Relaxed surfaces of KYMnO4 (Pbcm)

Miller indices refer to the conventional cell with roughly a = 12.8 Å, b = 5.3 Å, c = 5.3 Å. A slab's termination, or an adsorbate's site, needn't be the most stable one. Unless it was free, the lattice is the bulk crystal's, which may come from another functional.

A (100) slab (4 K, 4 Mn, 16 O and 4 Y atoms, net moment 12 μB), relaxed in r2SCAN with the first 8 atoms held:
28
Lattice="5.2669 0 0 0 5.3335 0 0 0 25.7473" pbc="T T F"
Y 1.317 0.114 11.55
Y 3.95 2.552 11.55
O 3.95 0.258 12.029
O 1.317 2.409 12.029
O 3.95 2.924 13.718
O 1.317 5.076 13.718
Y 1.317 2.781 14.197
Y 3.95 5.219 14.197
K 1.317 0.063 7.79
K 3.95 2.603 7.79
O 1.317 2.788 8.09
O 3.95 5.213 8.09
Mn 1.317 2.689 9.804
Mn 3.95 5.311 9.804
O 0 1.333 10.01
O 2.633 1.333 10.01
O 0 4 10.244
O 2.633 4 10.244
O 0 1.333 15.503
O 2.633 1.333 15.503
O 0 4 15.737
O 2.633 4 15.737
Mn 1.317 0.022 15.943
Mn 3.95 2.644 15.943
O 1.317 0.121 17.657
O 3.95 2.546 17.657
K 1.317 2.73 17.957
K 3.95 5.27 17.957

A (011) slab (12 K, 12 Mn, 48 O and 12 Y atoms, net moment 36 μB), relaxed in r2SCAN with the first 28 atoms held:
84
Lattice="7.4957 0 0 0 12.6217 0 0 0 25.2909" pbc="T T F"
O 4.49 11.777 11.528
Y 0.844 1.324 11.628
K 0.863 5.094 11.647
O 0.831 7.843 11.616
O 2.799 2.621 11.709
O 6.547 2.862 11.709
Mn 0.907 9.558 11.691
Mn 4.691 9.558 11.726
O 2.799 9.76 11.709
O 6.547 10 11.709
Y 4.754 1.324 11.789
K 4.735 5.094 11.77
O 4.767 7.843 11.801
O 1.108 11.777 11.89
O 6.387 0.844 13.401
O 2.729 4.779 13.489
K 2.761 7.528 13.521
Y 2.741 11.298 13.502
O 0.949 2.621 13.582
O 4.697 2.862 13.582
Mn 2.805 3.064 13.565
Mn 6.588 3.064 13.6
K 6.633 7.528 13.644
O 0.949 9.76 13.582
O 4.697 10 13.582
O 6.665 4.779 13.675
Y 6.652 11.298 13.663
O 3.006 0.844 13.763
K 4.607 5.098 7.774
O 4.606 7.799 7.795
O 6.495 2.561 7.902
O 2.77 2.663 7.863
K 0.946 5.109 7.859
O 0.939 7.92 7.858
O 6.477 9.827 7.903
O 2.805 9.893 7.939
Mn 4.636 9.456 8.037
Mn 0.915 9.599 8.05
Y 4.593 1.353 8.177
O 0.831 11.78 8.225
Y 0.897 1.261 8.256
O 4.655 11.913 8.409
O 6.457 4.796 9.605
O 2.85 4.775 9.729
K 6.514 7.535 9.712
Y 6.461 11.299 9.682
O 2.602 0.929 9.779
O 0.898 2.896 9.836
Mn 2.775 3.043 9.79
Mn 6.52 3.075 9.77
K 2.798 7.547 9.807
O 4.67 9.72 9.82
Y 2.844 11.314 9.806
O 4.656 2.699 9.884
O 0.904 9.9 9.852
O 6.687 0.901 9.979
O 0.809 11.721 15.312
O 6.591 2.722 15.439
O 2.84 9.923 15.407
Y 4.652 1.308 15.485
O 2.826 2.902 15.471
K 4.698 5.075 15.484
Mn 0.976 9.547 15.521
Mn 4.72 9.579 15.501
O 6.598 9.726 15.454
O 4.893 11.693 15.512
Y 1.035 1.323 15.609
K 0.982 5.087 15.579
O 4.646 7.847 15.562
O 1.039 7.826 15.686
O 2.841 0.709 16.882
Y 6.599 11.361 17.035
O 6.665 0.842 17.066
Y 2.903 11.268 17.114
Mn 6.581 3.022 17.241
Mn 2.86 3.166 17.254
O 4.691 2.729 17.352
O 1.019 2.795 17.388
O 6.557 4.702 17.433
K 6.55 7.513 17.432
O 4.726 9.959 17.427
O 1.001 10.061 17.389
O 2.89 4.823 17.496
K 2.889 7.524 17.517

A (111) slab (12 K, 12 Mn, 48 O and 12 Y atoms, net moment 36 μB), relaxed in r2SCAN with the first 32 atoms held:
84
Lattice="7.4957 0 0 3.7007 13.1664 0 0 0 26.1705" pbc="T T F"
O 2.799 2.78 11.137
O 6.547 3.01 11.205
O 4.649 10.156 11.373
O 8.397 10.387 11.441
Y 6.442 11.654 11.733
K 8.359 5.167 11.782
K 4.735 5.132 11.899
Y 10.353 11.608 11.887
O 6.387 0.594 12.254
O 8.327 7.811 12.534
O 3.006 0.491 12.601
O 4.767 7.759 12.712
O 0.949 2.246 12.933
O 4.697 2.477 13.002
Mn 2.805 2.676 13.043
Mn 6.588 2.666 13.076
Mn 4.691 9.424 13.128
Mn 8.403 9.434 13.094
O 2.799 9.623 13.169
O 6.547 9.853 13.237
O 2.729 4.341 13.458
O 6.665 4.288 13.636
O 4.49 11.608 13.57
O 8.604 11.505 13.917
Y 4.639 0.492 14.283
K 2.761 6.968 14.271
Y 1.054 0.446 14.437
K 6.633 6.933 14.389
O 6.594 1.713 14.73
O 2.846 1.943 14.798
O 8.444 9.09 14.965
O 4.697 9.32 15.034
O 8.371 11.515 7.819
O 4.597 11.588 7.884
K 4.616 6.379 8.158
K 8.43 6.353 8.26
Y 10.197 12.594 8.435
Y 6.504 12.628 8.501
O 4.556 8.859 8.87
O 2.687 1.535 9.018
O 8.443 8.861 9.01
O 6.55 1.436 9.2
O 4.665 3.323 9.241
O 8.375 3.445 9.253
Mn 4.619 10.467 9.399
Mn 8.371 10.504 9.435
Mn 2.794 3.508 9.47
Mn 6.512 3.588 9.492
O 2.829 5.255 9.612
O 6.472 5.328 9.568
O 6.489 10.67 9.594
O 10.251 10.825 9.682
O 8.191 12.579 10.131
O 4.76 12.552 10.342
K 6.476 8.122 10.642
Y 0.857 1.531 10.657
K 2.812 8.117 10.738
Y 4.729 1.477 10.784
K 4.684 3.982 15.433
Y 10.263 10.622 15.386
K 8.516 3.978 15.529
Y 6.639 10.569 15.514
O 6.437 12.714 15.828
O 10.501 12.687 16.039
O 4.741 1.275 16.489
O 1.006 1.43 16.577
O 4.666 6.845 16.558
O 8.519 6.772 16.602
Mn 6.621 1.596 16.735
Mn 8.48 8.511 16.678
Mn 4.701 8.591 16.701
Mn 2.877 1.633 16.771
O 6.616 8.654 16.918
O 2.831 8.777 16.929
O 8.442 10.664 16.97
O 6.548 3.239 17.161
O 4.809 10.565 17.153
O 2.939 3.241 17.301
Y 4.693 12.638 17.67
Y 8.495 12.672 17.736
K 6.561 5.746 17.91
K 2.88 5.721 18.013
O 2.898 0.511 18.286
O 6.62 0.584 18.352
